Relaxed structures from a DFT study of Al(acac)Cl adsorbed on Al-terminated θ-CuAl2(001)

They can include metastable forms and reference structures, such as a clean host or a free molecule. Learned potentials proposed many of the starting structures, and made any amorphous part.

A slab (Al65C5ClCu24H7O2), relaxed in rev-vdW-DF2 with the first 48 atoms held:
104
Lattice="12.0884 0 0 0 12.0884 0 0 0 25" pbc="T T F"
Al 3.979 0.957 6
Al 10.023 0.957 6
Al 0.957 2.065 6
Al 7.001 2.065 6
Al 5.088 3.979 6
Al 11.132 3.979 6
Al 2.065 5.088 6
Al 8.11 5.088 6
Al 3.979 7.001 6
Al 10.023 7.001 6
Al 0.957 8.11 6
Al 7.001 8.11 6
Al 5.088 10.023 6
Al 11.132 10.023 6
Al 2.065 11.132 6
Al 8.11 11.132 6
Cu 0 0 7.218
Cu 6.044 0 7.218
Cu 3.022 3.022 7.218
Cu 9.066 3.022 7.218
Cu 0 6.044 7.218
Cu 6.044 6.044 7.218
Cu 3.022 9.066 7.218
Cu 9.066 9.066 7.218
Al 2.065 0.957 8.435
Al 8.11 0.957 8.435
Al 5.088 2.065 8.435
Al 11.132 2.065 8.435
Al 0.957 3.979 8.435
Al 7.001 3.979 8.435
Al 3.979 5.088 8.435
Al 10.023 5.088 8.435
Al 2.065 7.001 8.435
Al 8.11 7.001 8.435
Al 5.088 8.11 8.435
Al 11.132 8.11 8.435
Al 0.957 10.023 8.435
Al 7.001 10.023 8.435
Al 3.979 11.132 8.435
Al 10.023 11.132 8.435
Cu 0 0 9.653
Cu 6.044 0 9.653
Cu 3.022 3.022 9.653
Cu 9.066 3.022 9.653
Cu 0 6.044 9.653
Cu 6.044 6.044 9.653
Cu 3.022 9.066 9.653
Cu 9.066 9.066 9.653
Al 3.99 0.916 10.814
Al 10.033 0.968 10.819
Al 0.958 2.063 10.846
Al 6.989 2.071 10.82
Al 5.112 3.966 10.812
Al 11.125 3.967 10.848
Al 2.06 5.078 10.801
Al 8.088 5.106 10.812
Al 3.965 6.987 10.759
Al 9.977 6.99 10.806
Al 0.943 8.125 10.79
Al 11.158 10.011 10.794
Al 2.095 11.121 10.81
Al 8.134 11.157 10.753
Al 6.99 8.133 10.919
Al 5.086 10.015 10.924
Cu 0.04 0.009 12.126
Cu 3.019 2.96 12.121
Cu 9.06 3.043 12.133
Cu 12.024 6.01 12.11
Cu 3.024 9.037 12.126
Cu 9.083 9.076 12.091
Cu 6.058 12.054 12.142
Cu 6.031 6.109 12.178
Al 2.268 0.743 13.05
Al 8.153 0.951 13.099
Al 5.138 2.091 13.11
Al 11.162 2.098 13.126
Al 0.932 3.939 13.122
Al 6.982 3.991 13.136
Al 3.889 5.029 13.058
Al 9.809 5.256 13.058
Al 1.96 6.924 13.069
Al 11.188 8.146 13.065
Al 0.958 10.014 13.129
Al 10.037 11.183 13.059
Al 7.262 10.22 13.248
Al 8.024 7.175 13.426
Al 4.57 7.657 13.405
Al 4.121 10.975 13.457
O 6.923 9.446 14.889
O 4.716 8 15.229
C 7.656 8.161 15.237
H 9.555 9.217 15.391
Al 5.194 9.804 15.478
C 5.476 7.123 16.047
C 6.813 7.249 16.048
C 8.907 8.567 16
H 3.972 5.612 16.258
H 9.49 7.674 16.277
H 7.369 6.58 16.711
C 4.645 6.222 16.885
H 8.643 9.111 16.924
H 5.276 5.551 17.482
H 4.01 6.812 17.566
Cl 5.134 10.234 17.568

A slab (Al65C5ClCu24H7O2), relaxed in rev-vdW-DF2 with the first 48 atoms held:
104
Lattice="12.0884 0 0 0 12.0884 0 0 0 25" pbc="T T F"
Al 3.979 0.957 6
Al 10.023 0.957 6
Al 0.957 2.065 6
Al 7.001 2.065 6
Al 5.088 3.979 6
Al 11.132 3.979 6
Al 2.065 5.088 6
Al 8.11 5.088 6
Al 3.979 7.001 6
Al 10.023 7.001 6
Al 0.957 8.11 6
Al 7.001 8.11 6
Al 5.088 10.023 6
Al 11.132 10.023 6
Al 2.065 11.132 6
Al 8.11 11.132 6
Cu 0 0 7.218
Cu 6.044 0 7.218
Cu 3.022 3.022 7.218
Cu 9.066 3.022 7.218
Cu 0 6.044 7.218
Cu 6.044 6.044 7.218
Cu 3.022 9.066 7.218
Cu 9.066 9.066 7.218
Al 2.065 0.957 8.435
Al 8.11 0.957 8.435
Al 5.088 2.065 8.435
Al 11.132 2.065 8.435
Al 0.957 3.979 8.435
Al 7.001 3.979 8.435
Al 3.979 5.088 8.435
Al 10.023 5.088 8.435
Al 2.065 7.001 8.435
Al 8.11 7.001 8.435
Al 5.088 8.11 8.435
Al 11.132 8.11 8.435
Al 0.957 10.023 8.435
Al 7.001 10.023 8.435
Al 3.979 11.132 8.435
Al 10.023 11.132 8.435
Cu 0 0 9.653
Cu 6.044 0 9.653
Cu 3.022 3.022 9.653
Cu 9.066 3.022 9.653
Cu 0 6.044 9.653
Cu 6.044 6.044 9.653
Cu 3.022 9.066 9.653
Cu 9.066 9.066 9.653
Al 9.986 0.917 10.818
Al 3.959 0.964 10.802
Al 0.946 2.073 10.817
Al 6.969 2.081 10.792
Al 11.145 3.961 10.786
Al 2.075 5.101 10.797
Al 3.955 6.982 10.787
Al 10.019 6.967 10.779
Al 0.923 8.133 10.789
Al 5.138 10.016 10.78
Al 11.122 10.01 10.82
Al 8.092 11.107 10.813
Al 2.048 11.167 10.805
Al 5.094 3.994 10.853
Al 8.12 5.093 10.855
Al 7.023 8.099 10.943
Cu 12.059 0.003 12.131
Cu 3.024 3.044 12.129
Cu 9.069 2.982 12.106
Cu 0.038 6.038 12.075
Cu 9.058 9.047 12.147
Cu 2.949 9.12 12.088
Cu 6.022 12.072 12.114
Cu 6.069 6.072 12.268
Al 5.034 8.344 12.915
Al 3.847 11.253 12.989
Al 8.084 0.957 13.107
Al 5.079 2.064 13.115
Al 11.172 2.105 13.09
Al 6.984 3.848 13.105
Al 0.938 3.965 13.096
Al 10.17 4.962 13.13
Al 3.83 5.181 13.087
Al 2.026 7.068 13.117
Al 11.148 8.068 13.109
Al 0.856 9.984 13.103
Al 9.989 11.164 13.101
Al 2.019 1.005 13.155
Al 8.42 6.881 13.156
Al 7.281 10.317 13.359
Al 6.035 6.516 14.712
O 5.586 8.32 14.678
O 7.819 6.868 14.963
C 6.463 9.473 15.117
H 4.724 10.788 15.295
C 8.221 7.824 15.912
C 5.567 10.416 15.903
C 7.589 9.008 15.962
H 10.21 7.075 16.162
H 6.138 11.294 16.24
Cl 5.28 5.48 16.418
H 7.945 9.73 16.702
C 9.337 7.359 16.777
H 5.142 9.904 16.784
H 9.038 6.461 17.342
H 9.641 8.141 17.484

A slab (Al65C5ClCu24H7O2), relaxed in rev-vdW-DF2 with the first 48 atoms held:
104
Lattice="12.0884 0 0 0 12.0884 0 0 0 25" pbc="T T F"
Al 3.979 0.957 6
Al 10.023 0.957 6
Al 0.957 2.065 6
Al 7.001 2.065 6
Al 5.088 3.979 6
Al 11.132 3.979 6
Al 2.065 5.088 6
Al 8.11 5.088 6
Al 3.979 7.001 6
Al 10.023 7.001 6
Al 0.957 8.11 6
Al 7.001 8.11 6
Al 5.088 10.023 6
Al 11.132 10.023 6
Al 2.065 11.132 6
Al 8.11 11.132 6
Cu 0 0 7.218
Cu 6.044 0 7.218
Cu 3.022 3.022 7.218
Cu 9.066 3.022 7.218
Cu 0 6.044 7.218
Cu 6.044 6.044 7.218
Cu 3.022 9.066 7.218
Cu 9.066 9.066 7.218
Al 2.065 0.957 8.435
Al 8.11 0.957 8.435
Al 5.088 2.065 8.435
Al 11.132 2.065 8.435
Al 0.957 3.979 8.435
Al 7.001 3.979 8.435
Al 3.979 5.088 8.435
Al 10.023 5.088 8.435
Al 2.065 7.001 8.435
Al 8.11 7.001 8.435
Al 5.088 8.11 8.435
Al 11.132 8.11 8.435
Al 0.957 10.023 8.435
Al 7.001 10.023 8.435
Al 3.979 11.132 8.435
Al 10.023 11.132 8.435
Cu 0 0 9.653
Cu 6.044 0 9.653
Cu 3.022 3.022 9.653
Cu 9.066 3.022 9.653
Cu 0 6.044 9.653
Cu 6.044 6.044 9.653
Cu 3.022 9.066 9.653
Cu 9.066 9.066 9.653
Al 3.957 0.931 10.758
Al 0.945 2.103 10.765
Al 7 2.067 10.842
Al 11.133 3.981 10.787
Al 3.942 6.963 10.773
Al 10.005 6.962 10.817
Al 0.945 8.105 10.812
Al 6.985 8.098 10.814
Al 5.101 9.988 10.813
Al 11.146 10.013 10.811
Al 2.053 11.147 10.803
Al 8.127 11.143 10.821
Al 10.03 0.976 10.877
Al 5.116 3.958 10.863
Al 2.054 5.048 10.888
Al 8.096 5.059 10.856
Cu 12.076 0.052 12.14
Cu 3.082 3.016 12.074
Cu 6.034 6.014 12.118
Cu 9.071 9.043 12.116
Cu 3 9.079 12.111
Cu 6.042 12.043 12.126
Cu 9.095 3 12.172
Cu 0.02 5.975 12.176
Al 2.121 6.982 13.033
Al 3.859 11.171 13.023
Al 8.141 0.88 13.123
Al 2.03 1.022 13.111
Al 11.432 2.385 13.056
Al 6.949 3.857 13.126
Al 9.973 5.121 13.124
Al 8.111 6.973 13.118
Al 5.056 8.076 13.117
Al 11.167 8.111 13.094
Al 6.946 9.913 13.09
Al 0.896 10.013 13.099
Al 10.004 11.13 13.115
Al 3.996 5.147 13.183
Al 4.843 1.734 13.274
Al 1.373 4.122 13.564
O 4.002 4.584 14.961
O 4.705 1.987 15.154
Al 5.53 3.641 15.332
C 2.607 4.19 15.349
C 3.484 1.822 15.849
C 2.574 2.822 15.908
H 2.122 6.229 15.915
H 3.598 11.768 15.927
C 2.118 5.221 16.359
H 1.677 2.603 16.494
C 3.42 0.538 16.599
H 1.087 4.991 16.671
H 2.443 0.409 17.083
Cl 6.211 3.914 17.327
H 2.761 5.236 17.255
H 4.208 0.517 17.37

A slab (Al65C5ClCu24H7O2), relaxed in rev-vdW-DF2 with the first 48 atoms held:
104
Lattice="12.0884 0 0 0 12.0884 0 0 0 25" pbc="T T F"
Al 3.979 0.957 6
Al 10.023 0.957 6
Al 0.957 2.065 6
Al 7.001 2.065 6
Al 5.088 3.979 6
Al 11.132 3.979 6
Al 2.065 5.088 6
Al 8.11 5.088 6
Al 3.979 7.001 6
Al 10.023 7.001 6
Al 0.957 8.11 6
Al 7.001 8.11 6
Al 5.088 10.023 6
Al 11.132 10.023 6
Al 2.065 11.132 6
Al 8.11 11.132 6
Cu 0 0 7.218
Cu 6.044 0 7.218
Cu 3.022 3.022 7.218
Cu 9.066 3.022 7.218
Cu 0 6.044 7.218
Cu 6.044 6.044 7.218
Cu 3.022 9.066 7.218
Cu 9.066 9.066 7.218
Al 2.065 0.957 8.435
Al 8.11 0.957 8.435
Al 5.088 2.065 8.435
Al 11.132 2.065 8.435
Al 0.957 3.979 8.435
Al 7.001 3.979 8.435
Al 3.979 5.088 8.435
Al 10.023 5.088 8.435
Al 2.065 7.001 8.435
Al 8.11 7.001 8.435
Al 5.088 8.11 8.435
Al 11.132 8.11 8.435
Al 0.957 10.023 8.435
Al 7.001 10.023 8.435
Al 3.979 11.132 8.435
Al 10.023 11.132 8.435
Cu 0 0 9.653
Cu 6.044 0 9.653
Cu 3.022 3.022 9.653
Cu 9.066 3.022 9.653
Cu 0 6.044 9.653
Cu 6.044 6.044 9.653
Cu 3.022 9.066 9.653
Cu 9.066 9.066 9.653
Al 10.006 0.934 10.751
Al 6.983 2.115 10.782
Al 5.08 3.986 10.792
Al 11.155 3.952 10.848
Al 2.07 5.068 10.831
Al 3.976 6.965 10.827
Al 9.982 6.963 10.777
Al 0.946 8.116 10.803
Al 7.001 8.097 10.832
Al 5.109 10.005 10.799
Al 11.142 9.993 10.805
Al 2.09 11.139 10.816
Al 8.104 11.142 10.813
Al 3.985 0.981 10.872
Al 0.935 2.071 10.87
Al 8.091 5.038 10.925
Cu 6.035 0.049 12.132
Cu 9.104 3.015 12.102
Cu 0.017 6.056 12.073
Cu 3.024 9.038 12.111
Cu 9.034 9.062 12.124
Cu 0.007 12.05 12.12
Cu 2.983 3.008 12.197
Cu 6.073 6.005 12.169
Al 5.316 2.34 13.044
Al 2.156 0.816 13.082
Al 8.088 0.967 13.085
Al 0.859 3.97 13.14
Al 3.97 5.095 13.14
Al 10.103 5.13 13.127
Al 2.102 6.948 13.089
Al 8.194 6.946 13.099
Al 5.114 8.123 13.107
Al 11.107 8.092 13.11
Al 0.912 9.926 13.091
Al 6.936 10.016 13.104
Al 4.012 11.075 13.137
Al 9.951 11.119 13.057
Al 10.791 1.661 13.287
Al 7.288 4.184 13.569
O 10.593 4.559 14.812
C 11.829 3.756 14.953
C 11.446 2.308 15.232
H 0.234 1.652 15.34
Al 8.936 4.295 15.628
H 0.792 5.405 15.905
C 10.362 1.911 16.059
C 0.538 4.353 16.11
O 9.323 2.645 16.302
H 1.476 3.795 16.26
H 11.118 11.978 16.27
H 9.351 0.085 16.548
C 10.34 0.546 16.678
H 12.044 4.316 17.048
Cl 8.702 5.627 17.286
H 10.507 0.661 17.762

A slab (Al65C5ClCu24H7O2), relaxed in rev-vdW-DF2 with the first 48 atoms held:
104
Lattice="12.0884 0 0 0 12.0884 0 0 0 25" pbc="T T F"
Al 3.979 0.957 6
Al 10.023 0.957 6
Al 0.957 2.065 6
Al 7.001 2.065 6
Al 5.088 3.979 6
Al 11.132 3.979 6
Al 2.065 5.088 6
Al 8.11 5.088 6
Al 3.979 7.001 6
Al 10.023 7.001 6
Al 0.957 8.11 6
Al 7.001 8.11 6
Al 5.088 10.023 6
Al 11.132 10.023 6
Al 2.065 11.132 6
Al 8.11 11.132 6
Cu 0 0 7.218
Cu 6.044 0 7.218
Cu 3.022 3.022 7.218
Cu 9.066 3.022 7.218
Cu 0 6.044 7.218
Cu 6.044 6.044 7.218
Cu 3.022 9.066 7.218
Cu 9.066 9.066 7.218
Al 2.065 0.957 8.435
Al 8.11 0.957 8.435
Al 5.088 2.065 8.435
Al 11.132 2.065 8.435
Al 0.957 3.979 8.435
Al 7.001 3.979 8.435
Al 3.979 5.088 8.435
Al 10.023 5.088 8.435
Al 2.065 7.001 8.435
Al 8.11 7.001 8.435
Al 5.088 8.11 8.435
Al 11.132 8.11 8.435
Al 0.957 10.023 8.435
Al 7.001 10.023 8.435
Al 3.979 11.132 8.435
Al 10.023 11.132 8.435
Cu 0 0 9.653
Cu 6.044 0 9.653
Cu 3.022 3.022 9.653
Cu 9.066 3.022 9.653
Cu 0 6.044 9.653
Cu 6.044 6.044 9.653
Cu 3.022 9.066 9.653
Cu 9.066 9.066 9.653
Al 9.986 0.928 10.755
Al 3.983 0.959 10.816
Al 6.996 2.09 10.85
Al 5.087 3.962 10.793
Al 2.078 5.083 10.803
Al 3.979 6.973 10.822
Al 10.001 6.986 10.775
Al 0.963 8.118 10.809
Al 7 8.118 10.82
Al 5.108 10.011 10.805
Al 11.152 9.981 10.78
Al 2.113 11.123 10.802
Al 8.115 11.13 10.801
Al 0.907 2.104 10.855
Al 11.098 3.995 10.946
Al 8.127 5.071 10.882
Cu 6.053 0.024 12.123
Cu 2.953 3.012 12.141
Cu 0.059 6.096 12.076
Cu 6.065 6.067 12.125
Cu 3.042 9.046 12.117
Cu 9.053 9.08 12.096
Cu 0.068 11.988 12.07
Cu 9.063 3.064 12.335
Al 2.187 0.816 13.024
Al 8.169 0.827 13.093
Al 11.123 1.772 13.085
Al 5.09 2.119 13.087
Al 0.947 4.078 13.148
Al 3.997 5.048 13.126
Al 2.17 6.941 13.079
Al 8.195 6.965 13.073
Al 11.099 8.12 13.12
Al 5.135 8.156 13.105
Al 0.933 9.91 13.094
Al 6.978 10.018 13.103
Al 10.055 11.101 13.059
Al 6.84 4.034 13.211
Al 4.038 11.076 13.152
Al 10.207 5.335 13.251
Al 9.117 3.303 14.804
O 10.61 4.394 14.838
C 11.957 3.76 14.951
H 0.704 1.765 15.219
C 11.813 2.26 15.172
Cl 7.426 4.338 15.775
C 10.818 1.602 15.915
O 9.599 2.082 16.03
H 0.668 5.51 15.959
C 0.562 4.428 16.134
H 11.994 11.903 16.221
H 1.57 4.005 16.273
H 10.21 11.679 16.328
C 11.049 0.268 16.547
H 12.073 4.276 17.062
H 11.084 0.4 17.642
